Relaxed structures from a DFT study of the bcc W(110) / Mo-terminated A15 Mo3Si(001) junction

They can include metastable forms and reference structures, such as a clean host or a free molecule. Learned potentials proposed many of the starting structures, and made any amorphous part.

The stack (Mo78Si24W94), relaxed in r2SCAN under constraints:
196
Lattice="10.9492 0 0 4.0138 13.0211 0 0 0 34" pbc="T T F"
W 0.949 1.302 6.5
W 3.686 1.302 6.5
W 6.423 1.302 6.5
W 9.161 1.302 6.5
W 2.847 3.906 6.5
W 5.584 3.906 6.5
W 8.321 3.906 6.5
W 11.058 3.906 6.5
W 2.007 6.511 6.5
W 4.744 6.511 6.5
W 7.482 6.511 6.5
W 10.219 6.511 6.5
W 3.905 9.115 6.5
W 6.642 9.115 6.5
W 9.379 9.115 6.5
W 12.116 9.115 6.5
W 5.802 11.719 6.5
W 8.54 11.719 6.5
W 11.277 11.719 6.5
W 14.014 11.719 6.5
W 0 0 8.739
W 2.737 0 8.739
W 5.475 0 8.739
W 8.212 0 8.739
W 1.898 2.604 8.739
W 4.635 2.604 8.739
W 7.372 2.604 8.739
W 10.11 2.604 8.739
W 3.795 5.208 8.739
W 6.533 5.208 8.739
W 9.27 5.208 8.739
W 12.007 5.208 8.739
W 2.956 7.813 8.739
W 5.693 7.813 8.739
W 8.43 7.813 8.739
W 11.168 7.813 8.739
W 4.853 10.417 8.739
W 7.591 10.417 8.739
W 10.328 10.417 8.739
W 13.065 10.417 8.739
W 0.95 1.311 10.982
W 3.682 1.312 10.965
W 6.417 1.304 10.974
W 9.156 1.308 10.979
W 2.84 3.92 10.994
W 5.582 3.913 10.996
W 8.32 3.909 10.982
W 11.052 3.91 10.988
W 2.013 6.508 10.995
W 4.74 6.51 10.994
W 7.482 6.512 10.992
W 10.221 6.501 10.993
W 3.911 9.103 10.988
W 6.647 9.111 10.979
W 9.383 9.109 10.97
W 12.119 9.103 10.991
W 5.799 11.716 10.974
W 8.542 11.718 10.972
W 11.284 11.721 10.969
W 14.017 11.714 10.962
W 8.218 0.013 13.197
W 10.932 0.012 13.174
W 1.883 2.631 13.205
W 4.617 2.615 13.189
W 7.372 2.593 13.224
W 10.074 2.601 13.235
W 6.529 5.216 13.212
W 9.276 5.214 13.237
W 5.701 7.81 13.248
W 8.437 7.812 13.206
W 11.179 7.794 13.209
W 4.861 10.39 13.199
W 7.62 10.428 13.205
W 10.327 10.437 13.189
W 13.084 10.403 13.178
W 6.761 13.006 13.175
W 9.471 13.013 13.197
W 3.768 5.204 13.27
W 12.002 5.211 13.265
W 2.989 7.81 13.27
W 3.605 1.27 15.298
W 9.498 9.186 15.336
W 14.055 11.724 15.282
W 0.904 1.247 15.366
W 6.357 1.254 15.379
Mo 5.54 3.876 15.446
W 8.194 3.86 15.417
W 6.748 9.213 15.411
Mo 12.163 9.166 15.403
W 11.3 11.723 15.362
W 5.828 11.753 15.361
W 10.946 3.803 15.458
W 4.824 6.489 15.486
W 7.504 6.519 15.475
W 10.226 6.545 15.505
W 12.969 6.586 15.524
Mo 2.811 3.87 15.584
Mo 3.951 9.154 15.63
Mo 9.133 1.224 15.8
Mo 8.554 11.764 15.906
Si 10.798 12.93 17.633
Mo 2.44 0.4 17.702
Mo 4.613 1.588 17.686
Si 11.142 2.082 17.676
Mo 6.856 2.571 17.724
Si 4.438 4.269 17.707
Si 8.808 6.384 17.726
Si 13.089 8.593 17.693
Mo 8.58 9.093 17.731
Mo 10.744 10.269 17.714
Si 6.446 10.743 17.654
Mo 12.994 11.251 17.67
Mo 4.218 12.44 17.688
Mo 9.043 3.64 17.819
Mo 11.108 4.841 17.836
Mo 6.39 8.038 17.762
Mo 4.225 7.071 17.904
Mo 2.292 5.786 17.965
Mo 6.627 5.307 18.486
Mo 10.921 7.554 18.633
Mo 8.976 0.972 18.749
Mo 2.356 3.087 18.747
Mo 8.614 11.845 18.734
Mo 4.263 9.733 18.759
Mo 0.738 0.985 20.097
Si 3.484 0.984 20.095
Mo 6.218 0.98 20.085
Mo 10.55 3.142 20.125
Mo 5.079 3.169 20.086
Si 7.778 3.171 20.121
Mo 3.924 5.325 20.147
Mo 9.358 5.333 20.109
Mo 8.178 7.485 20.087
Mo 7.027 9.681 20.096
Si 9.773 9.663 20.1
Mo 12.496 9.671 20.093
Mo 5.899 11.841 20.09
Mo 11.353 11.848 20.084
Si 14.095 11.846 20.09
Si 12.08 5.333 20.192
Mo 2.691 7.516 20.155
Si 5.481 7.49 20.153
Mo 6.635 5.327 21.15
Mo 8.943 0.989 21.234
Mo 2.331 3.152 21.217
Mo 10.92 7.508 21.182
Mo 4.297 9.678 21.225
Mo 8.63 11.837 21.235
Mo 2.384 0.445 22.519
Mo 4.541 1.534 22.519
Si 11.096 2.075 22.519
Mo 6.703 2.615 22.519
Mo 8.859 3.705 22.519
Si 4.466 4.245 22.519
Mo 11.021 4.785 22.519
Mo 2.229 5.875 22.519
Si 8.784 6.415 22.519
Mo 4.391 6.955 22.519
Mo 6.548 8.045 22.519
Si 13.103 8.585 22.519
Mo 8.71 9.126 22.519
Mo 10.866 10.215 22.519
Si 6.473 10.756 22.519
Mo 13.028 11.296 22.519
Mo 4.236 12.385 22.519
Si 10.791 12.926 22.519
Mo 8.937 0.99 23.741
Mo 2.306 3.16 23.741
Mo 6.625 5.33 23.741
Mo 10.944 7.5 23.741
Mo 4.313 9.67 23.741
Mo 8.632 11.841 23.741
Mo 0.724 0.988 24.964
Si 3.462 0.99 24.964
Mo 6.201 0.991 24.964
Mo 5.042 3.159 24.964
Si 7.781 3.16 24.964
Mo 10.52 3.161 24.964
Mo 3.889 5.331 24.964
Mo 9.361 5.329 24.964
Si 12.1 5.33 24.964
Mo 2.731 7.499 24.964
Si 5.469 7.5 24.964
Mo 8.208 7.502 24.964
Mo 7.049 9.669 24.964
Si 9.788 9.67 24.964
Mo 12.527 9.672 24.964
Mo 5.896 11.842 24.964
Mo 11.368 11.839 24.964
Si 14.107 11.841 24.964
Mo 8.937 0.99 26.187
Mo 2.306 3.16 26.187
Mo 6.625 5.33 26.187
Mo 10.944 7.5 26.187
Mo 4.313 9.67 26.187
Mo 8.632 11.841 26.187

The stack (Mo78Si24W94), relaxed in r2SCAN under constraints:
196
Lattice="10.9492 0 0 4.0138 13.0211 0 0 0 34" pbc="T T F"
W 0.949 1.302 6.5
W 3.686 1.302 6.5
W 6.423 1.302 6.5
W 9.161 1.302 6.5
W 2.847 3.906 6.5
W 5.584 3.906 6.5
W 8.321 3.906 6.5
W 11.058 3.906 6.5
W 2.007 6.511 6.5
W 4.744 6.511 6.5
W 7.482 6.511 6.5
W 10.219 6.511 6.5
W 3.905 9.115 6.5
W 6.642 9.115 6.5
W 9.379 9.115 6.5
W 12.116 9.115 6.5
W 5.802 11.719 6.5
W 8.54 11.719 6.5
W 11.277 11.719 6.5
W 14.014 11.719 6.5
W 0 0 8.739
W 2.737 0 8.739
W 5.475 0 8.739
W 8.212 0 8.739
W 1.898 2.604 8.739
W 4.635 2.604 8.739
W 7.372 2.604 8.739
W 10.11 2.604 8.739
W 3.795 5.208 8.739
W 6.533 5.208 8.739
W 9.27 5.208 8.739
W 12.007 5.208 8.739
W 2.956 7.813 8.739
W 5.693 7.813 8.739
W 8.43 7.813 8.739
W 11.168 7.813 8.739
W 4.853 10.417 8.739
W 7.591 10.417 8.739
W 10.328 10.417 8.739
W 13.065 10.417 8.739
W 0.951 1.304 10.99
W 3.68 1.306 10.993
W 6.419 1.314 10.995
W 9.159 1.305 10.994
W 2.851 3.894 10.994
W 5.59 3.902 10.992
W 8.319 3.904 10.988
W 11.06 3.902 10.994
W 2.011 6.502 10.966
W 4.745 6.499 10.985
W 7.487 6.502 10.983
W 10.224 6.508 10.976
W 3.909 9.117 10.971
W 6.641 9.115 10.96
W 9.374 9.112 10.97
W 12.116 9.115 10.971
W 5.796 11.728 10.984
W 8.539 11.731 10.987
W 11.273 11.728 10.968
W 14.009 11.722 10.977
W 5.462 0.023 13.207
W 8.2 0.005 13.197
W 10.11 2.602 13.214
W 3.809 5.185 13.206
W 9.274 5.212 13.236
W 12.022 5.203 13.194
W 2.951 7.832 13.178
W 5.712 7.8 13.173
W 8.43 7.793 13.197
W 11.191 7.823 13.197
W 4.851 10.438 13.197
W 7.572 10.428 13.173
W 10.333 10.399 13.18
W 13.04 10.407 13.2
W 14.957 13.018 13.239
W 2.703 0.003 13.259
W 1.916 2.61 13.259
W 4.634 2.605 13.269
W 7.356 2.597 13.253
W 6.567 5.207 13.254
W 2.104 6.565 15.307
W 6.636 9.115 15.28
W 11.175 11.661 15.315
W 4.795 6.57 15.375
W 10.304 6.582 15.39
W 3.896 9.096 15.36
W 9.382 9.127 15.359
W 13.922 11.638 15.397
W 8.488 11.657 15.379
W 3.619 1.209 15.504
W 0.837 1.289 15.463
Mo 6.403 1.256 15.541
Mo 9.129 1.288 15.468
W 8.433 3.927 15.45
W 11.1 3.931 15.458
W 5.668 4.003 15.493
Mo 2.864 3.951 15.556
Mo 7.517 6.572 15.712
Mo 5.766 11.663 15.681
Mo 12.113 9.106 15.932
Si 9.933 8.005 17.642
Si 3.332 10.187 17.645
Si 7.904 1.537 17.723
Si 1.348 3.629 17.721
Mo 9.859 5.325 17.734
Si 5.591 5.839 17.686
Mo 12.091 6.318 17.7
Mo 3.307 7.51 17.708
Mo 5.549 8.494 17.678
Mo 7.718 9.694 17.674
Mo 9.962 10.68 17.71
Mo 12.131 11.865 17.71
Si 7.666 12.347 17.69
Mo 14.353 12.868 17.743
Mo 1.569 0.855 17.871
Mo 3.553 2.106 17.93
Mo 5.677 3.066 17.91
Mo 7.678 4.304 17.862
Mo 10.099 2.587 18.458
Mo 5.816 0.353 18.709
Mo 3.432 4.817 18.722
Mo 12.108 9.094 18.734
Mo 7.745 6.96 18.759
Mo 5.519 11.221 18.76
Si 0.296 0.424 20.141
Mo 8.551 0.428 20.087
Mo 1.861 2.584 20.135
Mo 7.384 2.584 20.13
Si 8.953 4.743 20.136
Mo 11.646 4.74 20.086
Mo 6.171 4.773 20.146
Si 2.291 6.924 20.098
Mo 5.028 6.928 20.098
Mo 10.505 6.934 20.09
Mo 3.883 9.097 20.089
Si 6.633 9.093 20.09
Mo 9.381 9.09 20.087
Mo 8.236 11.26 20.099
Si 10.97 11.265 20.1
Mo 13.707 11.254 20.092
Mo 3.079 0.395 20.151
Si 4.627 2.583 20.203
Mo 10.098 2.584 21.148
Mo 5.807 0.405 21.206
Mo 3.442 4.762 21.21
Mo 7.777 6.929 21.233
Mo 12.106 9.094 21.239
Mo 5.486 11.258 21.232
Mo 1.384 0.958 22.523
Si 7.94 1.499 22.523
Mo 3.546 2.039 22.523
Mo 5.703 3.128 22.523
Si 1.309 3.669 22.523
Mo 7.865 4.209 22.523
Mo 10.021 5.299 22.523
Si 5.628 5.839 22.523
Mo 12.183 6.379 22.523
Mo 3.391 7.469 22.523
Si 9.946 8.009 22.523
Mo 5.553 8.549 22.523
Mo 7.71 9.639 22.523
Si 3.316 10.179 22.523
Mo 9.872 10.72 22.523
Mo 12.028 11.809 22.523
Si 7.635 12.35 22.523
Mo 14.19 12.89 22.523
Mo 5.78 0.413 23.745
Mo 10.099 2.584 23.745
Mo 3.468 4.754 23.745
Mo 7.787 6.924 23.745
Mo 12.106 9.094 23.745
Mo 5.475 11.264 23.745
Si 0.306 0.413 24.968
Mo 3.044 0.415 24.968
Mo 8.516 0.412 24.968
Mo 1.886 2.582 24.968
Si 4.624 2.584 24.968
Mo 7.363 2.585 24.968
Mo 6.204 4.753 24.968
Si 8.943 4.754 24.968
Mo 11.682 4.755 24.968
Si 2.312 6.924 24.968
Mo 5.051 6.925 24.968
Mo 10.523 6.923 24.968
Mo 3.893 9.093 24.968
Si 6.631 9.094 24.968
Mo 9.37 9.096 24.968
Mo 8.211 11.263 24.968
Si 10.95 11.264 24.968
Mo 13.689 11.266 24.968
Mo 5.78 0.413 26.191
Mo 10.099 2.584 26.191
Mo 3.468 4.754 26.191
Mo 7.787 6.924 26.191
Mo 12.106 9.094 26.191
Mo 5.475 11.264 26.191

The stack (Mo78Si24W94), relaxed in r2SCAN under constraints:
196
Lattice="10.9492 0 0 4.0138 13.0211 0 0 0 34" pbc="T T F"
W 0.949 1.302 6.5
W 3.686 1.302 6.5
W 6.423 1.302 6.5
W 9.161 1.302 6.5
W 2.847 3.906 6.5
W 5.584 3.906 6.5
W 8.321 3.906 6.5
W 11.058 3.906 6.5
W 2.007 6.511 6.5
W 4.744 6.511 6.5
W 7.482 6.511 6.5
W 10.219 6.511 6.5
W 3.905 9.115 6.5
W 6.642 9.115 6.5
W 9.379 9.115 6.5
W 12.116 9.115 6.5
W 5.802 11.719 6.5
W 8.54 11.719 6.5
W 11.277 11.719 6.5
W 14.014 11.719 6.5
W 0 0 8.739
W 2.737 0 8.739
W 5.475 0 8.739
W 8.212 0 8.739
W 1.898 2.604 8.739
W 4.635 2.604 8.739
W 7.372 2.604 8.739
W 10.11 2.604 8.739
W 3.795 5.208 8.739
W 6.533 5.208 8.739
W 9.27 5.208 8.739
W 12.007 5.208 8.739
W 2.956 7.813 8.739
W 5.693 7.813 8.739
W 8.43 7.813 8.739
W 11.168 7.813 8.739
W 4.853 10.417 8.739
W 7.591 10.417 8.739
W 10.328 10.417 8.739
W 13.065 10.417 8.739
W 0.954 1.301 10.996
W 3.681 1.303 10.996
W 6.423 1.307 10.993
W 9.162 1.296 10.993
W 2.854 3.894 10.991
W 5.59 3.902 10.983
W 8.324 3.901 10.975
W 11.061 3.896 10.994
W 2.012 6.504 10.962
W 4.742 6.506 10.977
W 7.485 6.507 10.974
W 10.226 6.511 10.969
W 3.906 9.121 10.978
W 6.637 9.122 10.962
W 9.372 9.115 10.97
W 12.113 9.119 10.974
W 5.795 11.731 10.991
W 8.537 11.729 10.994
W 11.274 11.724 10.977
W 14.008 11.723 10.984
W 5.469 0.014 13.211
W 8.215 0.005 13.223
W 7.371 2.6 13.219
W 10.116 2.589 13.212
W 3.809 5.181 13.203
W 6.566 5.217 13.217
W 9.269 5.225 13.203
W 12.029 5.198 13.18
W 2.941 7.828 13.174
W 5.706 7.797 13.174
W 8.417 7.803 13.193
W 11.18 7.823 13.193
W 4.839 10.445 13.203
W 7.569 10.427 13.181
W 10.329 10.401 13.207
W 13.032 10.409 13.221
W 2.707 0 13.275
W 10.944 0.002 13.262
W 1.929 2.603 13.275
W 4.642 2.602 13.259
W 2.068 6.527 15.288
W 6.575 9.095 15.29
W 5.702 4.014 15.434
W 8.444 3.976 15.363
W 11.114 3.964 15.414
W 10.261 6.538 15.364
W 4.78 6.553 15.365
W 3.866 9.07 15.366
W 9.33 9.082 15.367
W 13.895 11.61 15.44
W 8.484 11.665 15.419
W 11.152 11.651 15.371
W 3.739 1.251 15.511
Mo 6.427 1.276 15.491
Mo 9.163 1.333 15.495
W 0.914 1.363 15.517
Mo 2.886 3.947 15.609
Mo 5.765 11.679 15.604
Mo 7.507 6.579 15.893
Mo 12.088 9.042 15.881
Si 9.79 7.802 17.631
Si 7.785 1.289 17.744
Si 1.155 3.453 17.704
Mo 9.732 5.132 17.715
Si 5.434 5.613 17.666
Mo 11.98 6.118 17.673
Mo 3.2 7.314 17.696
Mo 5.434 8.29 17.698
Mo 7.603 9.486 17.674
Si 3.196 9.989 17.669
Mo 9.85 10.472 17.717
Si 7.467 12.155 17.705
Mo 5.412 2.89 17.799
Mo 7.557 3.997 17.769
Mo 12.026 11.596 17.779
Mo 14.154 12.718 17.811
Mo 1.337 0.643 17.949
Mo 3.259 1.941 17.937
Mo 5.631 0.172 18.577
Mo 9.929 2.415 18.595
Mo 7.602 6.721 18.738
Mo 11.978 8.88 18.74
Mo 3.259 4.618 18.76
Mo 5.369 10.983 18.758
Mo 8.37 0.214 20.108
Mo 7.188 2.367 20.105
Si 8.777 4.539 20.111
Mo 11.491 4.545 20.093
Mo 6.021 4.559 20.11
Si 2.137 6.724 20.094
Mo 4.89 6.719 20.095
Mo 10.35 6.727 20.084
Mo 3.74 8.884 20.096
Si 6.492 8.879 20.095
Mo 9.227 8.877 20.084
Mo 13.556 11.043 20.114
Mo 8.087 11.06 20.091
Si 10.797 11.065 20.113
Si 0.13 0.211 20.182
Mo 2.924 0.196 20.158
Mo 1.689 2.388 20.159
Si 4.482 2.37 20.176
Mo 5.638 0.201 21.171
Mo 9.923 2.383 21.175
Mo 3.291 4.556 21.225
Mo 7.626 6.714 21.237
Mo 11.951 8.889 21.237
Mo 5.338 11.048 21.224
Mo 1.226 0.751 22.523
Si 7.781 1.291 22.523
Mo 3.388 1.831 22.523
Mo 5.545 2.921 22.523
Si 1.151 3.461 22.523
Mo 7.707 4.002 22.523
Mo 9.863 5.091 22.523
Si 5.47 5.632 22.523
Mo 12.025 6.172 22.523
Mo 3.233 7.261 22.523
Si 9.788 7.802 22.523
Mo 5.395 8.342 22.523
Mo 7.551 9.432 22.523
Si 3.158 9.972 22.523
Mo 9.713 10.512 22.523
Mo 11.87 11.602 22.523
Si 7.477 12.142 22.523
Mo 14.032 12.682 22.523
Mo 5.622 0.206 23.745
Mo 9.941 2.376 23.745
Mo 3.31 4.546 23.745
Mo 7.629 6.717 23.745
Mo 11.948 8.887 23.745
Mo 5.317 11.057 23.745
Si 0.147 0.206 24.968
Mo 2.886 0.207 24.968
Mo 8.358 0.205 24.968
Mo 1.728 2.375 24.968
Si 4.466 2.376 24.968
Mo 7.205 2.378 24.968
Mo 6.046 4.545 24.968
Si 8.785 4.546 24.968
Mo 11.524 4.548 24.968
Si 2.154 6.717 24.968
Mo 4.893 6.718 24.968
Mo 10.365 6.715 24.968
Mo 3.734 8.886 24.968
Si 6.473 8.887 24.968
Mo 9.212 8.888 24.968
Mo 8.053 11.056 24.968
Si 10.792 11.057 24.968
Mo 13.53 11.058 24.968
Mo 5.622 0.206 26.191
Mo 9.941 2.376 26.191
Mo 3.31 4.546 26.191
Mo 7.629 6.717 26.191
Mo 11.948 8.887 26.191
Mo 5.317 11.057 26.191

The stack (Mo78Si24W94), relaxed in r2SCAN under constraints:
196
Lattice="10.9492 0 0 4.0138 13.0211 0 0 0 34" pbc="T T F"
W 0.949 1.302 6.5
W 3.686 1.302 6.5
W 6.423 1.302 6.5
W 9.161 1.302 6.5
W 2.847 3.906 6.5
W 5.584 3.906 6.5
W 8.321 3.906 6.5
W 11.058 3.906 6.5
W 2.007 6.511 6.5
W 4.744 6.511 6.5
W 7.482 6.511 6.5
W 10.219 6.511 6.5
W 3.905 9.115 6.5
W 6.642 9.115 6.5
W 9.379 9.115 6.5
W 12.116 9.115 6.5
W 5.802 11.719 6.5
W 8.54 11.719 6.5
W 11.277 11.719 6.5
W 14.014 11.719 6.5
W 0 0 8.739
W 2.737 0 8.739
W 5.475 0 8.739
W 8.212 0 8.739
W 1.898 2.604 8.739
W 4.635 2.604 8.739
W 7.372 2.604 8.739
W 10.11 2.604 8.739
W 3.795 5.208 8.739
W 6.533 5.208 8.739
W 9.27 5.208 8.739
W 12.007 5.208 8.739
W 2.956 7.813 8.739
W 5.693 7.813 8.739
W 8.43 7.813 8.739
W 11.168 7.813 8.739
W 4.853 10.417 8.739
W 7.591 10.417 8.739
W 10.328 10.417 8.739
W 13.065 10.417 8.739
W 0.947 1.315 10.99
W 3.682 1.31 10.97
W 6.418 1.306 10.978
W 9.154 1.313 10.987
W 2.843 3.917 10.995
W 5.582 3.906 10.993
W 8.325 3.907 10.993
W 11.053 3.909 10.996
W 2.013 6.505 10.99
W 4.744 6.507 10.984
W 7.483 6.504 10.995
W 10.225 6.497 10.994
W 3.91 9.107 10.979
W 6.648 9.113 10.974
W 9.384 9.106 10.965
W 12.116 9.105 10.982
W 5.796 11.717 10.969
W 8.538 11.72 10.971
W 11.281 11.722 10.972
W 14.012 11.722 10.96
W 8.204 0.025 13.198
W 10.929 0.012 13.175
W 1.887 2.624 13.21
W 4.628 2.607 13.204
W 7.365 2.604 13.246
W 3.783 5.201 13.242
W 6.534 5.201 13.213
W 2.991 7.815 13.24
W 5.694 7.822 13.226
W 8.449 7.805 13.188
W 11.183 7.786 13.206
W 4.849 10.402 13.194
W 7.611 10.426 13.195
W 10.321 10.435 13.175
W 13.084 10.403 13.173
W 6.754 13.003 13.187
W 9.459 13.01 13.204
W 10.075 2.608 13.271
W 9.294 5.212 13.269
W 12.009 5.208 13.27
W 3.574 1.235 15.329
W 9.466 9.153 15.298
W 13.985 11.713 15.282
W 0.892 1.239 15.39
W 6.321 1.206 15.409
W 7.532 6.548 15.443
W 4.866 6.554 15.419
W 6.715 9.169 15.379
W 12.166 9.171 15.369
W 5.789 11.716 15.358
W 11.26 11.692 15.362
Mo 11.03 3.814 15.528
Mo 2.832 3.863 15.52
Mo 5.557 3.906 15.477
W 8.22 3.913 15.483
W 2.114 6.616 15.472
W 9.116 1.262 15.634
Mo 10.241 6.562 15.578
Mo 3.94 9.187 15.788
Mo 8.528 11.684 15.921
Si 6.305 10.532 17.634
Mo 2.333 0.183 17.71
Mo 4.505 1.354 17.728
Si 10.954 1.844 17.697
Si 4.283 4.052 17.733
Si 8.661 6.157 17.711
Mo 6.235 7.859 17.724
Si 12.903 8.357 17.679
Mo 8.476 8.841 17.686
Mo 10.642 10.037 17.702
Mo 12.878 11.017 17.687
Mo 4.097 12.216 17.668
Si 10.651 12.713 17.653
Mo 6.706 2.389 17.757
Mo 4.055 6.799 17.831
Mo 8.877 3.371 17.894
Mo 10.829 4.645 17.941
Mo 2.008 5.6 17.87
Mo 6.467 5.125 18.49
Mo 2.174 2.884 18.663
Mo 10.743 7.345 18.741
Mo 8.485 11.617 18.733
Mo 8.822 0.708 18.757
Mo 4.116 9.468 18.75
Mo 0.594 0.764 20.095
Si 3.32 0.771 20.1
Mo 6.064 0.756 20.096
Si 7.612 2.946 20.15
Mo 4.916 2.952 20.09
Mo 3.74 5.105 20.119
Mo 9.174 5.11 20.141
Mo 2.543 7.295 20.133
Si 5.317 7.267 20.126
Mo 8.015 7.268 20.085
Mo 6.875 9.458 20.085
Si 9.608 9.451 20.094
Mo 12.352 9.452 20.096
Mo 5.751 11.611 20.083
Mo 11.204 11.618 20.09
Si 13.957 11.613 20.089
Mo 10.399 2.92 20.152
Si 11.953 5.105 20.194
Mo 8.793 0.759 21.227
Mo 2.173 2.93 21.191
Mo 6.462 5.109 21.151
Mo 10.761 7.286 21.216
Mo 4.149 9.45 21.233
Mo 8.475 11.62 21.236
Mo 2.226 0.222 22.521
Mo 4.383 1.312 22.521
Si 10.939 1.852 22.521
Mo 6.545 2.392 22.521
Mo 8.702 3.482 22.521
Si 4.308 4.022 22.521
Mo 10.864 4.562 22.521
Mo 2.071 5.652 22.521
Si 8.627 6.192 22.521
Mo 4.233 6.733 22.521
Mo 6.39 7.822 22.521
Si 12.946 8.363 22.521
Mo 8.552 8.903 22.521
Mo 10.709 9.993 22.521
Si 6.315 10.533 22.521
Mo 12.871 11.073 22.521
Mo 4.078 12.163 22.521
Si 10.634 12.703 22.521
Mo 8.779 0.767 23.742
Mo 2.149 2.937 23.742
Mo 6.468 5.107 23.742
Mo 10.786 7.278 23.742
Mo 4.156 9.448 23.742
Mo 8.475 11.618 23.742
Mo 0.566 0.766 24.966
Si 3.305 0.767 24.966
Mo 6.043 0.768 24.966
Mo 4.885 2.936 24.966
Si 7.624 2.937 24.966
Mo 10.362 2.938 24.966
Mo 3.732 5.109 24.966
Mo 9.204 5.106 24.966
Si 11.942 5.107 24.966
Mo 2.573 7.276 24.966
Si 5.312 7.278 24.966
Mo 8.05 7.279 24.966
Mo 6.892 9.446 24.966
Si 9.63 9.448 24.966
Mo 12.369 9.449 24.966
Mo 5.739 11.619 24.966
Mo 11.21 11.617 24.966
Si 13.949 11.618 24.966
Mo 8.779 0.767 26.189
Mo 2.149 2.937 26.189
Mo 6.468 5.107 26.189
Mo 10.786 7.278 26.189
Mo 4.156 9.448 26.189
Mo 8.475 11.618 26.189
